Relaxed structures from a DFT study of Y in place of Hf at the 180° domain wall on (010) in polar orthorhombic (Pca21) Hf0.5Zr0.5O2

They can include metastable forms and reference structures, such as a clean host or a free molecule. Learned potentials proposed many of the starting structures, and made any amorphous part.

The defect with the wall at one place (Hf27O112YZr28, charge -1), relaxed in r2SCAN+rVV10:
168
Lattice="5.0325 5.3034 0 -5.0325 5.3034 0 0.0008 0.0001 35.5588" pbc="T T T"
O -1.207 1.384 0.216
O -3.739 6.569 0.219
O 1.294 6.569 0.219
O -1.207 6.688 0.216
Hf 0.076 2.829 1.167
Zr -2.442 5.124 1.173
Zr 2.59 5.124 1.173
Hf 0.076 8.132 1.167
O -3.094 3.307 2.135
O 1.938 3.307 2.135
O -0.569 4.593 2.163
O -0.569 9.896 2.163
O -0.557 1.94 2.892
O -3.085 5.962 2.917
O 1.948 5.962 2.917
O -0.557 7.244 2.892
Hf 0.103 0.169 3.889
Hf 0.103 5.472 3.889
Zr -2.412 7.783 3.883
Zr 2.62 7.783 3.883
O -1.146 3.872 4.87
O -3.677 4.076 4.869
O 1.356 4.076 4.869
O -1.146 9.175 4.87
O -1.153 1.219 5.253
O 1.349 1.425 5.255
O -1.153 6.522 5.253
O 1.349 6.729 5.255
Hf 0.099 2.817 6.255
Zr -2.417 5.134 6.262
Zr 2.615 5.134 6.262
Hf 0.098 8.121 6.255
O -3.117 3.327 7.231
O 1.915 3.327 7.232
O -0.591 4.574 7.259
O -0.59 9.879 7.257
O -0.597 1.919 7.938
O -0.598 7.222 7.936
O -3.126 5.982 7.964
O 1.907 5.983 7.963
Hf 0.094 0.163 8.973
Hf 0.094 5.468 8.972
Zr -2.422 7.787 8.968
Zr 2.611 7.79 8.968
O -3.676 4.085 9.946
O 1.355 4.086 9.947
O -1.147 9.166 9.944
O -1.146 3.865 9.951
O 1.338 1.43 10.325
O -1.164 6.516 10.32
O 3.868 6.519 10.319
O 1.338 6.735 10.321
Hf 0.094 2.818 11.343
Hf 0.093 8.122 11.343
Zr -2.422 5.134 11.354
Zr 2.613 5.136 11.35
O -3.122 3.323 12.306
O 1.912 3.325 12.303
O -0.596 4.575 12.341
O -0.586 9.889 12.318
O -0.609 1.917 13.012
O -3.138 5.977 13.048
O 1.89 5.985 13.039
O -0.617 7.214 13.006
Hf 0.072 0.158 14.064
Hf 0.08 5.477 14.062
Zr -2.447 7.785 14.054
Zr 2.6 7.79 14.059
O -1.165 3.88 15.032
O -3.695 4.071 15.029
O 1.337 4.076 15.019
O -1.17 9.174 14.958
O 1.32 1.418 15.421
O -1.174 6.546 15.412
O 3.848 6.532 15.389
O 1.328 6.734 15.406
Hf 0.081 2.83 16.433
Zr -2.422 5.137 16.437
Zr 2.591 5.127 16.431
Hf 0.075 8.14 16.419
O -0.658 9.866 17.29
O 1.89 3.333 17.412
O -3.162 3.375 17.435
O -0.562 4.632 17.391
O -0.667 2.011 18.089
O -2.976 6.027 18.14
O 1.928 5.982 18.169
O -0.534 7.281 18.167
Y 0.093 0.137 19.132
Hf 0.089 5.475 19.147
Zr -2.415 7.785 19.158
Zr 2.597 7.787 19.167
O -1.139 3.909 20.127
O 1.344 4.072 20.146
O -3.638 3.992 20.225
O -1.19 9.125 20.235
O -1.14 6.515 20.54
O 1.333 6.682 20.549
O -1.197 1.318 20.631
O -3.638 6.75 20.59
Hf 0.096 2.82 21.51
Zr -2.41 5.127 21.522
Zr 2.622 5.13 21.525
Hf 0.113 8.107 21.529
O -3.081 3.307 22.548
O 1.936 3.33 22.533
O -0.56 4.592 22.532
O -0.541 9.901 22.539
O -0.532 1.957 23.298
O -3.071 5.951 23.309
O 1.953 5.956 23.305
O -0.561 7.242 23.277
Hf 0.097 0.178 24.241
Hf 0.092 5.478 24.24
Zr -2.434 7.774 24.231
Zr 2.615 7.771 24.244
O -3.715 3.921 25.23
O 1.314 3.923 25.228
O -1.183 4.031 25.227
O -1.186 9.331 25.221
O -1.153 1.255 25.668
O -1.154 6.562 25.658
O -3.685 6.692 25.658
O 1.344 6.687 25.654
Hf 0.059 2.827 26.585
Zr -2.456 5.125 26.586
Zr 2.577 5.121 26.586
Hf 0.057 8.13 26.581
O -1.805 3.307 27.573
O -4.332 4.59 27.604
O 0.702 4.588 27.605
O -1.805 8.61 27.573
O 0.679 1.944 28.336
O 0.679 7.247 28.334
O -1.826 5.956 28.361
O 3.205 5.955 28.362
Hf 0.022 0.17 29.305
Hf 0.023 5.474 29.305
Zr -2.493 7.778 29.298
Zr 2.539 7.777 29.296
O 1.281 3.878 30.305
O -1.221 4.065 30.302
O 3.811 4.065 30.302
O 1.28 9.182 30.304
O -1.233 1.416 30.702
O -3.763 6.528 30.7
O 1.269 6.529 30.7
O -1.232 6.719 30.702
Hf 0.022 2.821 31.665
Zr -2.494 5.128 31.67
Zr 2.539 5.128 31.67
Hf 0.023 8.124 31.665
O -1.826 3.309 32.643
O -1.826 8.613 32.643
O -4.355 4.592 32.668
O 0.678 4.592 32.668
O 0.685 1.944 33.401
O -1.822 5.956 33.429
O 3.21 5.956 33.43
O 0.685 7.247 33.401
Hf 0.043 0.177 34.387
Hf 0.043 5.481 34.387
Zr -2.471 7.774 34.381
Zr 2.561 7.774 34.381
O -1.176 3.918 35.343
O -3.708 4.035 35.346
O 1.325 4.035 35.346
O -1.176 9.221 35.343
